Relaxed structures from a DFT study of the bcc W(110) / C2/m CuAl(010) junction

They can include metastable forms and reference structures, such as a clean host or a free molecule. Learned potentials proposed many of the starting structures, and made any amorphous part.

The stack (52 Al, 52 Cu and 95 W atoms), relaxed in r2SCAN under constraints:
199
Lattice="6.8805 0 0 0.0053 19.5904 0 0 0 33" pbc="T T F"
W 2.173 0.516 6.5
W 6.519 1.547 6.5
W 3.984 2.578 6.5
W 1.45 3.609 6.5
W 5.795 4.64 6.5
W 3.261 5.671 6.5
W 0.726 6.702 6.5
W 5.072 7.733 6.5
W 2.537 8.764 6.5
W 0.003 9.795 6.5
W 4.349 10.826 6.5
W 1.814 11.857 6.5
W 6.16 12.888 6.5
W 3.625 13.919 6.5
W 1.09 14.951 6.5
W 5.436 15.982 6.5
W 2.902 17.013 6.5
W 0.367 18.044 6.5
W 4.713 19.075 6.5
W 0 0 8.742
W 4.346 1.031 8.742
W 1.811 2.062 8.742
W 6.157 3.093 8.742
W 3.622 4.124 8.742
W 1.088 5.155 8.742
W 5.434 6.186 8.742
W 2.899 7.218 8.742
W 0.364 8.249 8.742
W 4.71 9.28 8.742
W 2.176 10.311 8.742
W 6.521 11.342 8.742
W 3.987 12.373 8.742
W 1.452 13.404 8.742
W 5.798 14.435 8.742
W 3.263 15.466 8.742
W 0.729 16.497 8.742
W 5.075 17.528 8.742
W 2.54 18.559 8.742
W 2.168 0.517 11
W 6.521 1.545 10.998
W 3.99 2.575 10.994
W 1.458 3.606 10.993
W 5.806 4.636 10.99
W 3.275 5.667 10.99
W 0.738 6.697 10.986
W 5.081 7.73 10.984
W 2.544 8.759 10.982
W 0.006 9.79 10.981
W 4.351 10.823 10.979
W 1.813 11.855 10.978
W 6.154 12.888 10.978
W 3.618 13.922 10.973
W 1.079 14.955 10.976
W 5.423 15.985 10.977
W 2.887 17.019 10.982
W 0.355 18.048 10.99
W 4.704 19.078 10.996
W 4.343 1.028 13.248
W 6.177 3.084 13.238
W 3.646 4.124 13.228
W 1.117 5.152 13.22
W 5.462 6.183 13.218
W 2.917 7.21 13.216
W 0.376 8.24 13.208
W 4.716 9.281 13.211
W 2.179 10.302 13.196
W 6.517 11.349 13.204
W 3.987 12.371 13.203
W 1.444 13.411 13.19
W 5.784 14.433 13.198
W 3.245 15.472 13.198
W 0.701 16.503 13.203
W 5.041 17.537 13.212
W 2.508 18.564 13.239
W 6.865 0.002 13.255
W 1.822 2.049 13.251
W 1.501 3.607 15.45
W 5.848 4.648 15.425
W 3.322 5.646 15.443
W 2.566 8.781 15.428
W 0.006 9.789 15.406
W 4.34 10.88 15.436
W 1.806 11.862 15.411
W 3.618 13.916 15.414
W 1.074 14.923 15.401
W 5.388 15.953 15.396
W 2.145 0.523 15.52
W 6.531 1.528 15.536
W 4.063 2.558 15.498
W 0.8 6.691 15.486
W 5.102 7.725 15.457
W 6.163 12.892 15.458
W 2.819 17.011 15.462
W 0.282 18.03 15.473
W 4.651 19.084 15.466
Al 5.162 9.449 17.523
Al 3.265 7.278 17.594
Al 0.771 8.388 17.58
Al 0.556 11.168 17.61
Al 2.724 15.289 17.617
Al 0.126 16.178 17.588
Al 4.493 17.257 17.568
Al 2.658 2.661 17.703
Al 6.812 3.526 17.656
Cu 4.313 4.41 17.674
Cu 1.735 5.255 17.691
Al 5.926 6.296 17.656
Cu 2.823 10.144 17.703
Al 2.992 12.628 17.679
Cu 0.637 13.639 17.737
Cu 5.103 14.538 17.68
Cu 6.045 19.036 17.731
Cu 3.491 0.245 17.825
Cu 5.282 12.098 17.783
Al 1.722 18.28 17.785
Cu 0.889 1.094 17.914
Cu 5.235 1.809 18.016
Cu 4.401 10.823 19.633
Cu 2.015 8.872 19.681
Cu 2.209 3.935 19.832
Cu 6.75 4.994 19.79
Cu 4.395 5.886 19.752
Cu 2.091 13.946 19.817
Cu 6.599 14.866 19.842
Cu 4.237 15.907 19.773
Cu 6.42 17.379 19.766
Al 2.457 1.233 19.929
Cu 0.068 2.508 19.949
Cu 6.682 7.484 19.876
Al 4.369 8.355 19.893
Al 6.647 9.895 19.936
Al 2.094 11.408 19.895
Cu 6.706 12.333 19.866
Al 4.068 18.553 19.879
Al 6.659 0.172 19.971
Al 4.652 3.364 19.976
Al 1.955 6.406 20.024
Al 4.52 13.38 19.965
Al 1.797 16.445 20.046
Cu 3.237 9.906 21.795
Cu 3.145 2.627 21.924
Al 0.682 3.855 21.93
Al 3.304 4.991 21.934
Al 5.874 6.201 21.888
Cu 3.394 7.371 21.948
Cu 3.085 12.452 21.931
Al 0.6 13.643 21.888
Al 3.223 14.832 21.93
Al 5.818 16.041 21.893
Cu 3.359 17.205 21.922
Cu 5.549 18.641 21.927
Cu 3.263 0.12 21.967
Cu 0.964 1.202 21.954
Al 5.379 1.628 22.001
Al 1.142 8.375 22.035
Cu 5.578 8.826 21.979
Cu 0.896 10.989 21.975
Al 5.331 11.451 21.999
Al 1.133 18.237 22.025
Al 6.684 0.121 23.973
Al 2.427 1.318 23.973
Cu 6.803 2.496 23.973
Al 4.579 3.493 23.973
Cu 2.122 3.95 23.973
Cu 6.686 5.019 23.973
Cu 4.369 6.088 23.973
Al 1.911 6.545 23.973
Cu 6.569 7.541 23.973
Al 4.064 8.72 23.973
Al 6.687 9.916 23.973
Al 2.429 11.113 23.973
Cu 6.805 12.291 23.973
Al 4.582 13.288 23.973
Cu 2.124 13.745 23.973
Cu 6.688 14.814 23.973
Cu 4.372 15.883 23.973
Al 1.914 16.34 23.973
Cu 6.571 17.337 23.973
Al 4.067 18.515 23.973
Cu 3.244 0.121 26.005
Cu 0.927 1.19 26.005
Al 5.35 1.647 26.005
Cu 3.127 2.644 26.005
Al 0.623 3.822 26.005
Al 3.245 5.019 26.005
Al 5.868 6.215 26.005
Cu 3.364 7.394 26.005
Al 1.141 8.39 26.005
Cu 5.563 8.848 26.005
Cu 3.247 9.916 26.005
Cu 0.93 10.985 26.005
Al 5.353 11.443 26.005
Cu 3.13 12.439 26.005
Al 0.625 13.617 26.005
Al 3.248 14.814 26.005
Al 5.871 16.011 26.005
Cu 3.366 17.189 26.005
Al 1.143 18.185 26.005
Cu 5.566 18.643 26.005

The stack (49 Al, 49 Cu and 95 W atoms), relaxed in r2SCAN under constraints:
193
Lattice="6.8805 0 0 0.0053 19.5904 0 0 0 33" pbc="T T F"
W 2.173 0.516 6.5
W 6.519 1.547 6.5
W 3.984 2.578 6.5
W 1.45 3.609 6.5
W 5.795 4.64 6.5
W 3.261 5.671 6.5
W 0.726 6.702 6.5
W 5.072 7.733 6.5
W 2.537 8.764 6.5
W 0.003 9.795 6.5
W 4.349 10.826 6.5
W 1.814 11.857 6.5
W 6.16 12.888 6.5
W 3.625 13.919 6.5
W 1.09 14.951 6.5
W 5.436 15.982 6.5
W 2.902 17.013 6.5
W 0.367 18.044 6.5
W 4.713 19.075 6.5
W 0 0 8.742
W 4.346 1.031 8.742
W 1.811 2.062 8.742
W 6.157 3.093 8.742
W 3.622 4.124 8.742
W 1.088 5.155 8.742
W 5.434 6.186 8.742
W 2.899 7.218 8.742
W 0.364 8.249 8.742
W 4.71 9.28 8.742
W 2.176 10.311 8.742
W 6.521 11.342 8.742
W 3.987 12.373 8.742
W 1.452 13.404 8.742
W 5.798 14.435 8.742
W 3.263 15.466 8.742
W 0.729 16.497 8.742
W 5.075 17.528 8.742
W 2.54 18.559 8.742
W 2.177 0.519 10.984
W 6.52 1.551 10.989
W 3.977 2.581 10.987
W 1.439 3.609 10.994
W 5.785 4.642 10.984
W 3.25 5.672 10.989
W 0.718 6.705 10.992
W 5.065 7.736 10.996
W 2.532 8.765 10.997
W 6.881 9.793 10.996
W 4.349 10.822 10.997
W 1.816 11.853 10.99
W 6.167 12.882 10.986
W 3.634 13.917 10.98
W 1.101 14.95 10.976
W 5.447 15.982 10.977
W 2.911 17.015 10.976
W 0.373 18.049 10.976
W 4.719 19.08 10.976
W 0.009 0.007 13.209
W 4.346 1.039 13.217
W 1.806 2.055 13.25
W 6.135 3.082 13.238
W 3.605 4.119 13.228
W 1.064 5.144 13.218
W 5.413 6.195 13.218
W 2.882 7.224 13.221
W 0.35 8.257 13.245
W 4.706 9.282 13.246
W 2.169 10.315 13.242
W 6.525 11.336 13.241
W 3.997 12.372 13.215
W 1.471 13.406 13.216
W 5.815 14.444 13.204
W 3.286 15.476 13.209
W 0.753 16.498 13.193
W 5.097 17.524 13.192
W 2.551 18.562 13.197
W 5.76 4.625 15.434
W 3.226 5.651 15.408
W 0.702 6.708 15.431
W 6.176 12.902 15.414
W 3.661 13.938 15.415
W 1.126 14.963 15.422
W 5.493 15.98 15.444
W 2.965 17.021 15.432
W 0.397 18.019 15.405
W 4.73 19.092 15.362
W 2.168 0.473 15.462
W 6.488 1.576 15.499
W 3.946 2.567 15.528
W 1.404 3.586 15.461
W 5.044 7.694 15.475
W 2.529 8.777 15.474
W 6.855 9.809 15.535
W 4.326 10.887 15.473
W 1.81 11.911 15.457
Cu 4.633 0.813 17.603
Cu 2.822 4.254 17.644
Al 0.426 5.094 17.6
Al 2.548 7.125 17.583
Cu 6.805 7.902 17.637
Al 4.733 9.366 17.576
Al 2.139 10.363 17.597
Cu 0.006 11.746 17.645
Cu 4.394 12.648 17.589
Cu 1.988 13.695 17.589
Al 6.291 14.418 17.65
Cu 3.817 15.452 17.563
Al 1.243 16.653 17.556
Al 4.831 17.701 17.55
Al 0.245 19.458 17.595
Al 2.28 1.847 17.691
Cu 5.36 3.3 17.677
Cu 4.858 5.905 17.652
Al 1.204 3.277 19.611
Al 5.39 11.639 19.649
Al 3.721 14.04 19.602
Cu 1.267 15.291 19.637
Cu 3.431 16.831 19.618
Cu 5.713 18.922 19.639
Al 3.294 19.425 19.628
Cu 1.087 0.853 19.739
Al 5.553 1.909 19.668
Al 4.153 4.402 19.668
Cu 1.68 5.603 19.687
Cu 3.77 7.06 19.736
Cu 1.331 8.058 19.709
Al 1.111 12.875 19.693
Cu 1.139 17.903 19.695
Al 6.2 6.533 19.807
Cu 5.783 9.035 19.755
Cu 0.984 10.515 19.762
Al 5.913 16.312 19.754
Al 3.298 9.559 19.947
Cu 4.811 0.641 21.728
Cu 0.132 2.121 21.728
Cu 4.709 3.15 21.74
Cu 2.441 4.235 21.704
Cu 0.058 11.87 21.738
Cu 4.64 12.96 21.707
Cu 2.321 14.047 21.701
Cu 4.486 15.467 21.678
Al 2.01 16.66 21.707
Al 4.604 17.861 21.708
Al 0.363 19.071 21.733
Al 2.586 1.649 21.757
Al 6.86 4.686 21.793
Cu 4.629 5.667 21.752
Al 2.145 6.883 21.751
Al 4.734 8.051 21.811
Al 0.419 9.215 21.76
Cu 4.779 10.447 21.771
Al 2.533 11.473 21.779
Al 6.732 14.455 21.775
Cu 1.121 0.79 23.776
Al 5.497 1.969 23.776
Al 1.239 3.165 23.776
Al 3.862 4.362 23.776
Cu 1.358 5.54 23.776
Al 6.015 6.537 23.776
Cu 3.557 6.994 23.776
Cu 1.24 8.063 23.776
Cu 5.804 9.132 23.776
Al 3.347 9.589 23.776
Cu 1.123 10.586 23.776
Al 5.499 11.764 23.776
Al 1.242 12.961 23.776
Al 3.865 14.157 23.776
Cu 1.36 15.336 23.776
Al 6.017 16.332 23.776
Cu 3.56 16.789 23.776
Cu 1.243 17.858 23.776
Cu 5.807 18.927 23.776
Al 3.349 19.384 23.776
Cu 4.797 0.643 25.808
Al 2.573 1.639 25.808
Cu 0.115 2.097 25.808
Cu 4.679 3.165 25.808
Cu 2.363 4.234 25.808
Al 6.786 4.692 25.808
Cu 4.562 5.688 25.808
Al 2.058 6.866 25.808
Al 4.681 8.063 25.808
Al 0.423 9.26 25.808
Cu 4.799 10.438 25.808
Al 2.576 11.434 25.808
Cu 0.118 11.892 25.808
Cu 4.682 12.961 25.808
Cu 2.365 14.029 25.808
Al 6.788 14.487 25.808
Cu 4.565 15.483 25.808
Al 2.06 16.662 25.808
Al 4.683 17.858 25.808
Al 0.426 19.055 25.808

One of the parted halves (95 W atoms), relaxed in r2SCAN with the first 38 atoms held:
95
Lattice="6.8805 0 0 0.0053 19.5904 0 0 0 33" pbc="T T F"
W 2.173 0.516 6.5
W 6.519 1.547 6.5
W 3.984 2.578 6.5
W 1.45 3.609 6.5
W 5.795 4.64 6.5
W 3.261 5.671 6.5
W 0.726 6.702 6.5
W 5.072 7.733 6.5
W 2.537 8.764 6.5
W 0.003 9.795 6.5
W 4.349 10.826 6.5
W 1.814 11.857 6.5
W 6.16 12.888 6.5
W 3.625 13.919 6.5
W 1.09 14.951 6.5
W 5.436 15.982 6.5
W 2.902 17.013 6.5
W 0.367 18.044 6.5
W 4.713 19.075 6.5
W 0 0 8.742
W 4.346 1.031 8.742
W 1.811 2.062 8.742
W 6.157 3.093 8.742
W 3.622 4.124 8.742
W 1.088 5.155 8.742
W 5.434 6.186 8.742
W 2.899 7.218 8.742
W 0.364 8.249 8.742
W 4.71 9.28 8.742
W 2.176 10.311 8.742
W 6.521 11.342 8.742
W 3.987 12.373 8.742
W 1.452 13.404 8.742
W 5.798 14.435 8.742
W 3.263 15.466 8.742
W 0.729 16.497 8.742
W 5.075 17.528 8.742
W 2.54 18.559 8.742
W 2.174 0.516 10.983
W 6.52 1.547 10.983
W 3.985 2.578 10.983
W 1.45 3.609 10.983
W 5.796 4.64 10.983
W 3.261 5.671 10.983
W 0.727 6.702 10.983
W 5.073 7.733 10.983
W 2.538 8.764 10.983
W 0.004 9.795 10.983
W 4.349 10.826 10.983
W 1.815 11.858 10.983
W 6.161 12.889 10.983
W 3.626 13.92 10.983
W 1.091 14.951 10.983
W 5.437 15.982 10.983
W 2.902 17.013 10.983
W 0.368 18.044 10.983
W 4.714 19.075 10.983
W 0.002 0 13.228
W 4.347 1.031 13.228
W 1.813 2.063 13.228
W 6.158 3.094 13.228
W 3.624 4.125 13.228
W 1.089 5.156 13.228
W 5.435 6.187 13.228
W 2.901 7.218 13.228
W 0.366 8.249 13.228
W 4.712 9.28 13.228
W 2.177 10.311 13.228
W 6.523 11.342 13.228
W 3.988 12.373 13.228
W 1.454 13.404 13.228
W 5.8 14.436 13.228
W 3.265 15.467 13.228
W 0.73 16.498 13.228
W 5.076 17.529 13.228
W 2.542 18.56 13.228
W 2.175 0.517 15.392
W 6.52 1.548 15.392
W 3.985 2.579 15.392
W 1.451 3.609 15.391
W 5.797 4.64 15.392
W 3.263 5.671 15.392
W 0.728 6.702 15.392
W 5.074 7.734 15.392
W 2.54 8.764 15.391
W 0.005 9.796 15.391
W 4.351 10.826 15.391
W 1.817 11.858 15.392
W 6.162 12.889 15.391
W 3.627 13.921 15.391
W 1.093 14.951 15.392
W 5.439 15.983 15.391
W 2.904 17.014 15.392
W 0.369 18.045 15.392
W 4.715 19.076 15.392

One of the parted halves (50 Al and 50 Cu atoms), relaxed in r2SCAN with the first 40 atoms held:
100
Lattice="6.8805 0 0 0.0053 19.5904 0 0 0 33" pbc="T T F"
Cu 1.115 0.42 23.886
Cu 5.679 1.489 23.886
Al 3.221 1.947 23.886
Cu 0.998 2.943 23.886
Al 5.374 4.121 23.886
Al 1.116 5.318 23.886
Al 3.739 6.515 23.886
Cu 1.234 7.693 23.886
Al 5.892 8.689 23.886
Cu 3.434 9.147 23.886
Cu 1.117 10.216 23.886
Cu 5.681 11.284 23.886
Al 3.223 11.742 23.886
Cu 1 12.738 23.886
Al 5.376 13.916 23.886
Al 1.119 15.113 23.886
Al 3.741 16.31 23.886
Cu 1.237 17.488 23.886
Al 5.894 18.485 23.886
Cu 3.437 18.942 23.886
Al 4.555 0.42 25.918
Al 0.297 1.617 25.918
Cu 4.673 2.795 25.918
Al 2.45 3.792 25.918
Cu 6.873 4.249 25.918
Cu 4.556 5.318 25.918
Cu 2.24 6.387 25.918
Al 6.662 6.844 25.918
Cu 4.439 7.841 25.918
Al 1.935 9.019 25.918
Al 4.558 10.216 25.918
Al 0.3 11.412 25.918
Cu 4.676 12.59 25.918
Al 2.453 13.587 25.918
Cu 6.875 14.044 25.918
Cu 4.559 15.113 25.918
Cu 2.242 16.182 25.918
Al 6.665 16.639 25.918
Cu 4.442 17.636 25.918
Al 1.937 18.814 25.918
Al 4.556 0.419 17.71
Al 0.282 1.669 17.715
Al 1.949 8.966 17.715
Al 4.56 10.214 17.71
Al 0.286 11.465 17.715
Al 1.952 18.761 17.715
Cu 4.806 2.811 17.834
Al 2.519 3.827 17.836
Cu 0.054 4.263 17.794
Cu 4.555 5.317 17.768
Cu 2.175 6.372 17.794
Al 6.591 6.808 17.837
Cu 4.304 7.823 17.833
Cu 4.81 12.607 17.833
Al 2.523 13.623 17.836
Cu 0.059 14.058 17.794
Cu 4.559 15.113 17.768
Cu 2.179 16.167 17.794
Al 6.595 16.603 17.836
Cu 4.308 17.619 17.833
Cu 1.115 0.42 19.781
Al 3.25 1.922 19.756
Al 5.42 4.148 19.802
Al 1.115 5.318 19.821
Al 3.691 6.486 19.802
Al 5.862 8.713 19.756
Cu 1.117 10.215 19.781
Al 3.253 11.717 19.755
Al 5.424 13.944 19.802
Al 1.119 15.113 19.821
Al 3.694 16.282 19.802
Al 5.865 18.508 19.756
Cu 5.716 1.486 19.858
Cu 1.017 2.925 19.855
Cu 1.214 7.711 19.855
Cu 3.396 9.149 19.857
Cu 5.719 11.281 19.858
Cu 1.021 12.72 19.855
Cu 1.218 17.506 19.855
Cu 3.399 18.944 19.857
Al 4.555 0.42 21.847
Cu 4.699 2.802 21.842
Al 2.467 3.797 21.842
Cu 4.556 5.318 21.842
Al 6.644 6.838 21.842
Cu 4.413 7.834 21.842
Al 4.557 10.216 21.847
Cu 4.702 12.597 21.842
Al 2.471 13.592 21.842
Cu 4.559 15.113 21.842
Al 6.647 16.633 21.842
Cu 4.416 17.629 21.842
Al 0.3 1.612 21.86
Cu 6.877 4.243 21.858
Cu 2.235 6.393 21.858
Al 1.931 9.024 21.86
Al 0.303 11.407 21.86
Cu 6.88 14.038 21.858
Cu 2.238 16.188 21.858
Al 1.934 18.819 21.86
